Relaxed surfaces of Cd2Cu3Ga (R-3m)

Miller indices refer to the conventional cell with roughly a = 5.0 Å, c = 12.1 Å. A slab's termination, or an adsorbate's site, needn't be the most stable one. Unless it was free, the lattice is the bulk crystal's, which may come from another functional.

A (10-11) slab (6 Cd, 9 Cu and 3 Ga atoms), relaxed in r2SCAN with the first 9 atoms held:
18
Lattice="4.9459 0 0 -2.3395 4.3575 0 0 0 25.205" pbc="T T F"
Cd 1.266 2.201 6.067
Cu 3.771 0.703 6.497
Cd -1.139 3.64 6.703
Ga 2.601 1.403 8.521
Cu 0.116 1.397 8.569
Cu 1.43 3.595 8.569
Cd -1.021 3.569 10.067
Cu 1.437 2.099 10.575
Cd 3.894 0.629 11.083
Cu 1.453 0.62 12.622
Cu 2.747 2.785 12.622
Ga 0.275 2.794 12.656
Cd 3.936 0.604 14.162
Cu -0.973 3.54 14.69
Cd 1.54 2.037 15.356
Cu -0.932 2.018 16.631
Cu 0.387 4.224 16.631
Ga -2.121 4.227 16.937

A (10-11) slab with H added as an adsorbate (18 Cd, 27 Cu, 9 Ga and 1 H atoms), relaxed in r2SCAN with the first 27 atoms held:
55
Lattice="-7.2854 4.3575 0 -0.2668 -8.7151 0 0 0 25.205" pbc="T T F"
Ga -2.385 -4.49 5.765
Ga -4.724 -0.133 5.765
Ga -7.064 4.225 5.765
Cu -1.197 -6.699 6.072
Cu -4.823 -4.492 6.072
Cu -3.536 -2.341 6.072
Cu -7.162 -0.134 6.072
Cu -2.216 -0.134 6.072
Cu -5.876 2.016 6.072
Cd -6.011 -2.321 7.357
Cd -1.066 -2.321 7.357
Cd -3.405 2.037 7.357
Cu -1.232 -5.18 8.011
Cu -3.571 -0.822 8.011
Cu -5.911 3.535 8.011
Cd -3.617 -3.753 8.541
Cd -5.957 0.605 8.541
Cd -1.011 0.605 8.541
Cu -2.473 -5.916 10.067
Cu -6.116 -3.738 10.067
Cu -1.17 -3.738 10.067
Ga -7.285 -1.559 10.067
Cu -4.812 -1.559 10.067
Ga -2.34 -1.559 10.067
Cu -3.509 0.62 10.067
Cu -7.152 2.799 10.067
Ga -4.679 2.799 10.067
Cd -1.318 -8.081 11.599
Cd -3.659 -3.728 11.632
Cd -6.002 0.626 11.599
Cu -3.762 -6.58 12.129
Cu -6.112 -2.261 12.134
Cu -1.195 -2.288 12.129
Cd -3.62 -0.78 12.643
Cd -5.971 3.558 12.643
Cd -1.27 -5.157 12.697
Cu -1.176 -0.774 14.107
Cu -4.82 1.402 14.107
Ga -2.577 -7.303 14.157
Cu -3.767 -5.125 14.224
Cu -7.389 -2.981 14.192
Ga -4.924 -2.971 14.18
Cu -2.479 -2.972 14.224
Cu -6.081 -0.795 14.191
Ga -7.282 1.367 14.157
Cd -3.671 -0.697 15.862
Cd -6.069 3.564 15.862
Cd -1.372 -5.095 16.063
Cu -6.078 0.699 16.201
Cu -1.151 0.667 16.201
Cu -3.816 -3.634 16.314
Cd -6.241 -2.183 16.697
Cd -1.276 -2.152 16.651
Cd -3.653 2.142 16.651
H -4.661 -3.131 17.565

A (10-11) slab with H added as an adsorbate (18 Cd, 27 Cu, 9 Ga and 1 H atoms), relaxed in r2SCAN with the first 27 atoms held:
55
Lattice="-7.2854 4.3575 0 -0.2668 -8.7151 0 0 0 25.205" pbc="T T F"
Cd -6.286 -2.157 6.067
Cd -1.34 -2.157 6.067
Cd -3.68 2.201 6.067
Cu -3.781 -3.655 6.497
Cu -6.121 0.703 6.497
Cu -1.175 0.703 6.497
Cd -1.406 -5.075 6.703
Cd -3.746 -0.718 6.703
Cd -6.085 3.64 6.703
Ga -4.951 -2.955 8.521
Ga -7.291 1.403 8.521
Ga -2.345 1.403 8.521
Cu -3.783 -5.12 8.569
Cu -7.436 -2.96 8.569
Cu -2.491 -2.96 8.569
Cu -6.122 -0.763 8.569
Cu -1.176 -0.763 8.569
Cu -4.83 1.397 8.569
Cd -1.288 -5.146 10.067
Cd -3.627 -0.789 10.067
Cd -5.967 3.569 10.067
Cu -6.116 -2.259 10.575
Cu -1.17 -2.259 10.575
Cu -3.509 2.099 10.575
Cd -3.658 -3.728 11.083
Cd -5.998 0.629 11.083
Cd -1.052 0.629 11.083
Cu -2.464 -5.935 12.638
Cu -6.095 -3.736 12.638
Cu -1.158 -3.738 12.625
Cu -4.805 -1.571 12.616
Ga -2.326 -1.567 12.629
Cu -3.495 0.619 12.616
Cu -7.146 2.788 12.625
Ga -7.272 -1.564 12.654
Ga -4.669 2.789 12.654
Cd -1.276 -8.108 14.162
Cd -3.618 -3.755 14.162
Cd -5.95 0.6 14.154
Cu -3.543 -0.839 14.649
Cu -1.227 -5.176 14.686
Cu -5.912 3.529 14.686
Cd -1.058 -2.325 15.337
Cd -3.658 -6.678 15.376
Cd -6.006 -2.333 15.376
Cu -1.181 -6.701 16.62
Cu -4.813 -4.505 16.62
Cu -3.504 -2.375 16.619
Cu -7.16 -0.145 16.624
Cu -2.171 -0.147 16.619
Cu -5.866 2.02 16.624
Ga -4.619 -0.195 16.816
Ga -7.308 -4.485 16.923
Ga -2.378 -4.512 16.923
H -6.084 0.681 17.645

A (10-11) slab with H added as an adsorbate (18 Cd, 27 Cu, 9 Ga and 1 H atoms), relaxed in r2SCAN with the first 27 atoms held:
55
Lattice="-7.2854 4.3575 0 -0.2668 -8.7151 0 0 0 25.205" pbc="T T F"
Cd -6.286 -2.157 6.067
Cd -1.34 -2.157 6.067
Cd -3.68 2.201 6.067
Cu -3.781 -3.655 6.497
Cu -6.121 0.703 6.497
Cu -1.175 0.703 6.497
Cd -1.406 -5.075 6.703
Cd -3.746 -0.718 6.703
Cd -6.085 3.64 6.703
Ga -4.951 -2.955 8.521
Ga -7.291 1.403 8.521
Ga -2.345 1.403 8.521
Cu -3.783 -5.12 8.569
Cu -7.436 -2.96 8.569
Cu -2.491 -2.96 8.569
Cu -6.122 -0.763 8.569
Cu -1.176 -0.763 8.569
Cu -4.83 1.397 8.569
Cd -1.288 -5.146 10.067
Cd -3.627 -0.789 10.067
Cd -5.967 3.569 10.067
Cu -6.116 -2.259 10.575
Cu -1.17 -2.259 10.575
Cu -3.509 2.099 10.575
Cd -3.658 -3.728 11.083
Cd -5.998 0.629 11.083
Cd -1.052 0.629 11.083
Cu -2.46 -5.929 12.61
Cu -6.106 -3.743 12.616
Cu -1.152 -3.743 12.61
Cu -4.803 -1.564 12.616
Cu -3.477 0.621 12.643
Cu -7.138 2.769 12.643
Ga -7.273 -1.566 12.657
Ga -2.318 -1.568 12.662
Ga -4.661 2.784 12.662
Cd -3.626 -3.748 14.132
Cd -1.261 -8.108 14.185
Cd -5.951 0.588 14.185
Cu -6.163 -5.186 14.683
Cu -1.245 -5.172 14.671
Cu -3.559 -0.832 14.683
Cd -5.995 -2.331 15.347
Cd -3.635 -6.676 15.382
Cd -1.05 -2.355 15.382
Cu -4.824 -4.502 16.627
Cu -3.528 -2.335 16.627
Cu -2.196 -0.14 16.616
Cu -5.862 2.001 16.616
Cu -1.164 -6.7 16.698
Cu -7.146 -0.162 16.698
Ga -2.413 -4.473 16.899
Ga -4.698 -0.14 16.916
Ga -7.045 4.206 16.916
H -0.96 -5.342 17.754

A (10-11) slab with H added as an adsorbate (18 Cd, 27 Cu, 9 Ga and 1 H atoms), relaxed in r2SCAN with the first 27 atoms held:
55
Lattice="-7.2854 4.3575 0 -0.2668 -8.7151 0 0 0 25.205" pbc="T T F"
Ga -2.385 -4.49 5.765
Ga -4.724 -0.133 5.765
Ga -7.064 4.225 5.765
Cu -1.197 -6.699 6.072
Cu -4.823 -4.492 6.072
Cu -3.536 -2.341 6.072
Cu -7.162 -0.134 6.072
Cu -2.216 -0.134 6.072
Cu -5.876 2.016 6.072
Cd -6.011 -2.321 7.357
Cd -1.066 -2.321 7.357
Cd -3.405 2.037 7.357
Cu -1.232 -5.18 8.011
Cu -3.571 -0.822 8.011
Cu -5.911 3.535 8.011
Cd -3.617 -3.753 8.541
Cd -5.957 0.605 8.541
Cd -1.011 0.605 8.541
Cu -2.473 -5.916 10.067
Cu -6.116 -3.738 10.067
Cu -1.17 -3.738 10.067
Ga -7.285 -1.559 10.067
Cu -4.812 -1.559 10.067
Ga -2.34 -1.559 10.067
Cu -3.509 0.62 10.067
Cu -7.152 2.799 10.067
Ga -4.679 2.799 10.067
Cd -3.675 -3.717 11.595
Cd -6.004 0.626 11.596
Cd -1.071 0.631 11.615
Cu -6.111 -2.256 12.123
Cu -1.184 -2.23 12.124
Cu -3.498 2.07 12.139
Cd -1.312 -5.146 12.634
Cd -5.975 3.563 12.638
Cd -3.648 -0.794 12.707
Cu -3.803 -5.13 14.116
Cu -7.463 -2.969 14.105
Cu -2.538 -2.94 14.106
Ga -7.308 1.398 14.147
Cu -4.836 1.351 14.126
Ga -4.998 -2.964 14.218
Cu -6.191 -0.788 14.168
Cu -1.177 -0.764 14.189
Ga -2.353 1.389 14.257
Cd -1.427 -5.047 15.833
Cd -6.069 3.575 15.835
Cd -3.798 -0.738 16.037
Cu -3.806 -3.682 16.202
Cu -6.168 0.685 16.201
Cu -1.373 -7.999 16.285
Cd -1.376 -2.19 16.623
Cd -6.322 -2.153 16.719
Cd -3.708 2.206 16.652
H -0.565 -7.616 17.583

A (10-11) slab (18 Cd, 27 Cu and 9 Ga atoms), relaxed in r2SCAN with the first 27 atoms held:
54
Lattice="-7.2854 4.3575 0 -0.2668 -8.7151 0 0 0 25.205" pbc="T T F"
Ga -2.385 -4.49 5.765
Ga -4.724 -0.133 5.765
Ga -7.064 4.225 5.765
Cu -1.197 -6.699 6.072
Cu -4.823 -4.492 6.072
Cu -3.536 -2.341 6.072
Cu -7.162 -0.134 6.072
Cu -2.216 -0.134 6.072
Cu -5.876 2.016 6.072
Cd -6.011 -2.321 7.357
Cd -1.066 -2.321 7.357
Cd -3.405 2.037 7.357
Cu -1.232 -5.18 8.011
Cu -3.571 -0.822 8.011
Cu -5.911 3.535 8.011
Cd -3.617 -3.753 8.541
Cd -5.957 0.605 8.541
Cd -1.011 0.605 8.541
Cu -2.473 -5.916 10.067
Cu -6.116 -3.738 10.067
Cu -1.17 -3.738 10.067
Ga -7.285 -1.559 10.067
Cu -4.812 -1.559 10.067
Ga -2.34 -1.559 10.067
Cu -3.509 0.62 10.067
Cu -7.152 2.799 10.067
Ga -4.679 2.799 10.067
Cd -3.667 -3.723 11.602
Cd -6.006 0.634 11.604
Cd -1.06 0.635 11.604
Cu -6.115 -2.259 12.122
Cu -1.168 -2.258 12.119
Cu -3.509 2.097 12.119
Cd -6.24 -5.139 12.681
Cd -1.296 -5.141 12.676
Cd -3.636 -0.787 12.681
Cu -3.787 -5.118 14.128
Cu -7.445 -2.95 14.135
Cu -2.494 -2.958 14.128
Cu -6.135 -0.76 14.135
Cu -1.182 -0.76 14.131
Cu -4.836 1.401 14.131
Ga -4.957 -2.952 14.191
Ga -7.295 1.411 14.184
Ga -2.355 1.402 14.184
Cd -1.404 -5.076 15.979
Cd -3.764 -0.702 16.026
Cd -6.108 3.649 16.026
Cu -3.774 -3.658 16.201
Cu -6.124 0.71 16.202
Cu -1.183 0.703 16.202
Cd -3.96 -6.493 16.626
Cd -6.294 -2.151 16.634
Cd -1.365 -2.154 16.626
